Relaxed structures: amorphous Ta74Al16Zr10 oxide

A learned potential made each cell by melting and quenching, and DFT then relaxed it at 0 K.

A cell of the glass, with its volume free (Al5O71Ta23Zr3), relaxed in r2SCAN+rVV10:
102
Lattice="11.0742 0 0 0 11.0742 0 0 0 11.0742" pbc="T T T"
O 7.86 3.575 0.039
O 0.946 5.94 0.064
O 10.924 1.382 0.193
Ta 8.515 7.464 0.322
O 4.257 10.299 0.344
O 6.437 0.522 0.507
O 4.128 2.511 0.552
Ta 2.371 10.061 0.61
O 10.19 8.211 0.771
Ta 6.011 9.719 0.867
O 9.27 5.876 1.102
Ta 3.778 6.754 1.094
O 2.231 0.857 1.368
O 5.018 8.088 1.366
O 10.174 3.328 1.555
Zr 0.166 6.757 1.688
Ta 0.73 1.977 1.815
O 7.532 8.166 1.798
O 8.536 1.312 2.082
O 1.996 3.322 2.123
O 4.68 5.38 2.095
O 1.683 9.361 2.14
O 2.229 6.881 2.242
Ta 6.618 1.226 2.256
O 5.833 2.958 2.354
Ta 3.752 2.293 2.476
Al 9.13 4.439 2.525
O 4.722 0.707 2.648
O 6.695 10.236 2.602
O 7.473 4.928 2.952
O 0.011 1.074 3.245
O 10.504 5.362 3.21
Ta 5.74 4.713 3.601
O 0.264 7.697 3.644
Al 2.003 8.359 3.674
Ta 7.737 8.815 3.668
O 3.772 8.702 3.775
O 2.654 1.462 3.923
Zr 9.256 1.199 3.999
O 8.674 7.248 3.978
O 9.157 3.254 4.115
O 4.185 3.39 4.085
O 7.121 1.16 4.233
O 9.134 9.959 4.266
O 5.347 6.201 4.643
Ta 10.343 6.503 4.736
O 6.359 8.624 4.847
O 1.156 9.608 4.888
O 2.626 7.09 5.114
O 6.709 3.691 5.309
Ta 4.516 7.948 5.28
Ta 2.891 2.334 5.534
Al 6.34 1.975 5.579
O 1.065 2.651 5.616
Al 8.472 3.879 5.642
O 0.674 5.768 5.724
O 9.962 0.496 5.932
Ta 10.721 9.732 5.854
O 4.746 1.405 5.978
O 8.985 5.537 5.989
O 3.282 4.177 6.294
O 10.064 7.919 6.266
O 4.33 9.565 6.299
Ta 2.401 5.794 6.598
O 9.474 3.02 6.846
O 7.408 1.525 6.879
O 2.559 0.947 7.003
Al 0.154 2.941 7.061
O 4.018 6.96 7.076
O 7.512 7.88 7.224
Ta 4.409 0.031 7.443
O 0.455 9.97 7.511
Ta 9.002 1.061 7.682
O 1.084 4.27 7.671
Ta 8.955 6.636 7.684
O 8.721 10.299 8.046
O 6.126 10.524 8.017
O 11.067 1.465 8.105
O 7.868 5.181 8.419
O 1.999 6.534 8.407
Ta 1.451 0.177 8.642
O 10.52 6.204 8.55
Ta 7.204 9.094 8.643
O 3.144 10.075 8.594
O 4.651 1.483 8.732
Zr 3.64 7.768 9.086
O 5.533 8.278 9.134
Ta 0.919 5.162 9.421
O 8.641 7.665 9.404
O 8.697 1.629 9.472
O 5.295 3.994 9.464
O 2.252 1.574 9.64
O 10.558 3.841 9.839
O 2.503 4.155 9.827
Ta 3.78 2.746 9.859
Ta 6.908 4.712 9.969
O 1.091 10.335 10.276
O 4.061 6.257 10.379
O 7.378 9.274 10.659
Ta 9.591 2.638 10.824
O 6.902 6.276 10.908
O 2.738 8.259 10.943

A cell of the glass, with its volume free (Al5O71Ta23Zr3), relaxed in r2SCAN+rVV10:
102
Lattice="11.425 0 0 0 11.425 0 0 0 11.425" pbc="T T T"
O 0.628 8.045 0.302
Ta 4.417 1.623 0.409
O 0.561 2.454 0.358
O 4.055 3.493 0.586
O 7.104 6.002 0.64
Al 1.033 0.837 0.877
O 2.813 0.923 0.97
O 8.947 1.168 1.057
O 3.934 5.849 1.118
O 5.834 0.823 1.446
Al 0.005 6.953 1.517
O 7.726 9.808 1.499
O 11.041 5.161 1.613
Zr 5.368 7.287 1.775
O 4.971 9.354 1.855
O 9.862 7.647 1.99
O 0.091 0.596 2.36
O 7.249 3.208 2.45
Ta 6.235 10.562 2.355
Zr 7.61 5.156 2.461
Ta 3.851 4.419 2.595
O 7.192 7.381 2.733
Ta 9.671 1.22 2.815
O 4.509 2.626 2.784
O 1.94 4.215 2.804
O 5.668 5.278 2.768
O 10.17 3.073 2.94
O 1.136 6.9 2.864
Ta 8.656 8.739 2.856
O 3.934 7.215 3.187
O 1.552 9.594 3.164
O 9.728 10.318 3.173
O 7.806 0.858 3.422
Ta 6.216 1.995 3.499
Ta 0.124 4.391 3.47
Ta 2.367 7.998 3.816
O 5.339 0.233 3.914
O 6.823 9.7 3.995
Zr 0.164 10.586 4.136
O 8.332 5.332 4.307
O 3.914 4.601 4.481
O 10.288 0.92 4.638
O 10.867 5.659 4.675
O 9.073 8.093 4.672
O 3.736 9.386 4.702
O 0.415 3.193 4.94
O 6.012 2.864 5.135
Ta 5.272 10.087 5.299
O 1.156 0.243 5.533
Ta 9.214 6.49 5.508
O 2.044 7.324 5.492
O 11.366 9.192 5.621
Ta 0.073 1.657 6.055
Ta 4.89 4.189 6.068
O 5.943 8.717 6.325
O 4.614 6.177 6.438
O 7.706 6.618 6.586
O 4.834 11.345 6.719
Al 2.969 6.812 6.849
O 3.53 3.451 6.967
Al 6.079 7.102 6.965
O 10.061 1.393 7.213
O 6.326 4.547 7.325
O 10.199 7.064 7.331
O 1.272 2.242 7.424
Ta 10.983 9.028 7.447
O 1.941 5.568 7.543
O 9.589 10.166 7.642
O 3.396 8.231 7.789
O 7.304 0.19 8.126
Al 9.065 0.352 8.191
Ta 1.899 3.821 8.193
O 5.592 2.274 8.284
Ta 5.513 0.336 8.423
O 0.967 9.798 8.4
O 5.843 7.334 8.69
O 8.337 2.863 8.934
Ta 6.662 3.649 8.992
O 8.03 5.481 9.231
O 5.221 10.026 9.215
O 0.35 3.923 9.343
Ta 9.579 6.768 9.288
O 10.787 8.32 9.432
Ta 4.214 8.433 9.437
O 3.123 3.606 9.577
O 3.413 6.62 9.823
O 9.337 0.63 9.889
O 4.519 0.908 10.148
O 5.573 4.951 10.085
O 8.274 7.808 10.153
Ta 6.745 6.606 10.309
O 2.775 9.23 10.415
Ta 0.893 9.33 10.403
O 10.512 5.916 10.568
Ta 8.542 2.035 10.818
O 6.67 2.494 10.806
Ta 3.462 5.079 10.812
O 5.384 7.782 11.121
Ta 11.386 4.118 11.217
O 0.596 10.948 11.207
O 9.51 3.573 11.3
O 1.672 5.076 11.361

A cell of the glass, with its volume free (Al5O71Ta23Zr3), relaxed in r2SCAN+rVV10:
102
Lattice="11.0825 0 0 0 11.0825 0 0 0 11.0825" pbc="T T T"
O 10.179 3.84 0.143
O 5.668 8.82 0.124
Al 4.782 1.484 0.254
O 8.775 1.7 0.355
Ta 7.431 8.718 0.46
Ta 3.568 8.95 0.498
O 9.889 8.866 0.538
Ta 10.756 2.103 0.636
O 6.515 1.1 0.814
O 4.048 7.122 0.912
Ta 4.363 5.267 0.991
O 1.562 7.989 1.129
O 6.225 5.368 1.336
O 9.158 5.844 1.537
O 1.144 2.321 1.748
O 2.776 4.272 1.849
Ta 8.126 0.765 1.943
O 4.2 1.621 1.94
O 10.159 0.752 2.026
O 7.168 7.709 2.132
O 7.748 9.994 2.122
O 3.632 9.647 2.207
Ta 2.814 2.35 2.816
O 0.685 5.914 2.847
Al 0.941 7.863 2.84
O 4.382 5.658 2.958
Al 9.881 5.941 3.186
Ta 6.442 6.061 3.177
O 1.092 9.644 3.223
O 7.843 1.891 3.344
O 10.291 7.743 3.285
Ta 2.395 5.307 3.521
Zr 8.483 8.587 3.602
Al 2.759 10.142 3.63
O 2.223 0.766 3.728
O 9.643 4.251 3.737
O 2.419 7.332 3.815
Ta 11.073 0.147 3.946
O 6.704 4.382 3.901
O 8.228 6.491 3.949
O 3.771 3.331 4.121
O 9.446 10.387 4.073
Al 8.114 3.428 4.159
O 1.449 3.862 4.351
O 5.56 7.245 4.504
O 10.724 1.861 4.558
O 3.541 9.377 4.993
Ta 3.874 7.556 5.205
O 7.579 8.81 5.326
O 3.186 5.602 5.37
Zr 10.697 3.676 5.508
O 0.676 10.71 5.625
O 8.608 3.235 5.852
O 10.891 5.697 5.9
Zr 3.095 3.589 6.075
O 6.128 10.96 6.115
O 0.158 8.34 6.326
O 4.146 1.952 6.411
O 1.236 3.155 6.742
Ta 7.434 9.719 6.934
O 4.041 7.44 7.069
O 7.204 5.269 7.214
O 9.219 10.024 7.218
Ta 0.094 10.086 7.309
Ta 5.418 1.027 7.43
O 6.529 2.64 7.387
Ta 10.997 6.84 7.38
O 10.77 0.928 7.698
Ta 8.091 3.605 7.711
O 10.153 3.724 7.74
O 3.62 4.336 8.013
O 6.921 8.274 8.012
O 1.633 6.363 8.109
O 9.281 6.719 8.108
O 1.719 10.395 8.166
O 4.186 10.958 8.303
O 7.042 0.022 8.368
Ta 0.423 2.46 8.418
O 2.347 1.882 8.476
Ta 7.239 6.495 8.652
Ta 3.478 6.577 8.718
O 11.065 8.692 8.864
O 8.506 2.183 9.006
O 5.434 6.277 9.141
Ta 2.76 0.156 9.521
O 8.116 4.786 9.51
O 5.621 1.642 9.628
Ta 3.088 3.506 9.699
O 3.226 8.093 9.705
O 1.233 3.751 9.758
Ta 7.412 1.002 9.996
O 0.3 1.315 10.18
O 3.178 5.4 10.339
O 10.939 6.543 10.464
O 7.973 7.137 10.487
O 7.965 10.342 10.629
O 3.069 1.772 10.682
Ta 0.322 8.446 10.756
O 1.805 9.939 10.754
Ta 9.41 5.55 10.861
O 4.16 10.744 10.876
O 4.609 3.552 11.063

A cell of the glass, with its volume free (Al5O71Ta23Zr3), relaxed in r2SCAN+rVV10:
102
Lattice="11.0925 0 0 0 11.0925 0 0 0 11.0925" pbc="T T T"
O 6.549 10.689 0.206
Al 10.861 0.824 0.403
O 8.652 4.918 0.549
Ta 1.875 3.45 0.605
O 3.039 5.076 0.589
O 10.638 7.634 0.721
Al 7.013 5.583 0.944
Ta 3.832 6.689 0.888
O 6.118 4.076 1.132
Zr 4.821 10.701 1.207
O 7.819 1.794 1.292
O 10.499 2.536 1.363
O 0.509 4.976 1.522
O 5.191 1.537 1.72
O 2.168 7.249 1.742
Ta 9.726 4.201 1.879
O 4.485 8.71 1.89
O 1.886 2.361 2.149
O 10.855 0.281 2.155
Ta 6.487 2.728 2.248
Ta 0.367 6.833 2.172
O 4.823 6.012 2.379
O 7.337 6.509 2.375
Al 0.341 1.903 2.88
O 9.817 5.86 2.967
O 8.161 3.901 3.074
O 4.226 10.924 3.286
O 2.827 4.708 3.359
O 0.033 8.242 3.535
O 1.908 10.046 3.583
O 11.054 3.445 3.726
Ta 10.96 10.217 3.732
Ta 4.511 9.032 3.851
O 5.546 3.258 3.995
Ta 7.973 5.851 3.981
O 9.092 10.084 3.95
Ta 4.339 5.577 4.173
O 6.299 9.015 4.246
O 0.615 0.854 4.367
O 3.782 7.337 4.428
O 0.845 6.083 4.481
Ta 2.657 0.449 4.568
O 2.479 2.394 4.677
Ta 1.523 4.087 4.663
O 6.195 5.699 4.731
O 8.595 7.431 4.771
Al 7.972 9.057 4.818
O 7.07 1.003 4.962
O 3.727 9.782 5.439
Ta 5.765 2.237 5.57
Ta 0.299 7.584 5.594
O 8.572 4.851 5.718
O 0.106 9.581 5.691
O 4.382 1.023 5.76
O 3.322 4.84 5.774
O 2.086 0.154 6.4
O 9.938 0.789 6.392
O 0.857 4.039 6.437
O 8.139 9.55 6.52
Zr 8.079 0.548 6.7
O 1.781 7.603 6.658
O 5.093 3.452 6.947
O 10.182 6.95 6.867
O 7.097 2.297 7.125
O 5.86 10.105 7.241
Ta 8.749 5.666 7.331
Ta 4.092 10.564 7.254
Ta 0.356 0.062 7.362
Ta 3.553 4.485 7.709
O 4.232 6.47 7.685
O 7.531 7.218 7.764
O 0.051 1.914 8.162
O 3.322 9.131 8.179
O 2.535 2.952 8.302
Ta 0.552 3.675 8.339
O 9.954 4.638 8.315
Al 6.276 3.379 8.404
O 7.219 4.904 8.36
O 1.976 5.464 8.367
Ta 7.404 9.118 8.383
O 10.638 9.815 8.368
O 4.301 0.891 8.508
Ta 2.56 7.393 8.488
O 7.761 11.045 8.733
O 1.676 0.137 8.784
Zr 5.808 6.451 9.006
O 4.877 4.471 9.113
O 5.924 8.498 9.264
O 0.955 7.769 9.419
Ta 2.857 1.214 9.796
O 6.747 2.391 9.774
O 8.732 8.659 9.754
O 3.623 7.242 10.121
Ta 10.608 8.797 10.111
O 0.753 3.966 10.207
O 9.462 0.977 10.474
Ta 7.629 0.99 10.574
O 3.412 2.751 10.829
O 1.231 1.601 10.879
O 5.861 6.423 11.035
O 0.129 10.202 11.029
O 3.466 10.951 10.961

A cell of the glass, with its volume free (Al5O71Ta23Zr3), relaxed in r2SCAN+rVV10:
102
Lattice="11.1505 0 0 0 11.1505 0 0 0 11.1505" pbc="T T T"
Ta 2.922 9.59 0.082
O 3.855 0.131 0.209
O 10.408 1.196 0.314
Ta 1.66 6.306 0.26
O 4.545 8.758 0.515
O 1.781 8.19 0.694
O 1.516 10.888 0.743
O 7.704 2.16 0.752
O 10.323 3.742 0.769
O 3.501 6.129 0.798
O 10.061 9.534 0.858
O 6.383 7.087 1.006
O 4.693 2.109 1.202
Al 10.991 10.955 1.244
O 1.692 2.286 1.347
Ta 5.221 5.516 1.491
Ta 3.056 1.04 1.716
O 0.828 5.662 1.834
Ta 6.313 1.507 1.9
O 9.213 6.266 2.211
Ta 10.322 4.748 2.341
O 6.809 5.194 2.54
O 5.731 10.984 2.625
O 2.886 10.412 2.74
O 4.292 4.511 2.807
O 7.633 8.836 2.755
O 8.019 0.805 2.904
O 10.938 0.017 2.967
O 8.866 3.658 3.149
Ta 7.53 6.902 3.09
O 3.566 1.775 3.425
O 6.207 2.695 3.377
O 5.668 7.084 3.747
O 0.134 3.99 3.841
Ta 7.247 10.371 3.756
Ta 4.322 3.329 4.337
Ta 8.017 2.556 4.375
O 3.103 7.925 4.441
Ta 2.704 9.699 4.441
O 8.434 6.875 4.724
Ta 10.767 0.239 4.78
O 8.943 10.248 4.79
O 2.712 3.95 4.91
O 6.865 0.924 5.035
O 0.967 1.532 5.035
O 9.506 1.64 5.007
O 0.99 9.926 5.246
O 5.316 4.744 5.373
Zr 4.524 6.684 5.383
O 6.318 9.696 5.43
O 3.904 10.686 5.437
Ta 0.893 3.446 5.485
O 4.704 2.085 5.936
O 7.654 3.61 5.854
O 0.908 5.371 6.009
Ta 5.447 0.389 6.207
O 6.31 6.799 6.421
Al 9.026 7.174 6.378
Al 6.818 5.074 6.501
O 10.528 3.306 6.637
Al 8.608 10.293 6.555
O 10.69 7.589 6.848
O 10.26 10.844 6.802
O 4.539 8.351 6.872
Al 6.375 8.496 6.951
O 8.199 8.634 6.972
O 3.191 6.171 7.143
O 2.03 2.87 7.159
O 8.509 5.674 7.164
O 7.265 0.064 7.327
O 1.903 8.263 7.281
Ta 1.003 6.453 7.469
Zr 0.697 9.819 7.577
O 2.04 0.094 7.679
O 4.834 0.411 8.071
Zr 9.555 4.17 8.064
O 6.143 4.613 8.061
Ta 2.909 1.716 8.227
Ta 3.576 7.617 8.394
O 10.971 5.426 8.538
O 6.237 9.176 8.667
O 4.219 2.948 8.994
O 10.837 9.27 9.239
Ta 6.557 11.08 9.193
O 8.041 3.391 9.399
O 2.053 6.699 9.355
O 2.993 9.259 9.4
O 10.431 2.745 9.496
Ta 5.913 3.55 9.511
O 5.033 7.146 9.545
O 8.495 0.313 9.565
O 6.28 1.674 9.84
O 1.859 1.804 9.768
O 8.091 7.986 10.326
Ta 8.887 1.898 10.455
Ta 9.919 8.366 10.601
O 1.51 4.447 10.661
Ta 6.148 8.306 10.66
Ta 0.703 2.832 10.917
O 10.874 6.838 10.879
O 6.525 10.225 10.898
O 5.667 4.482 11.128
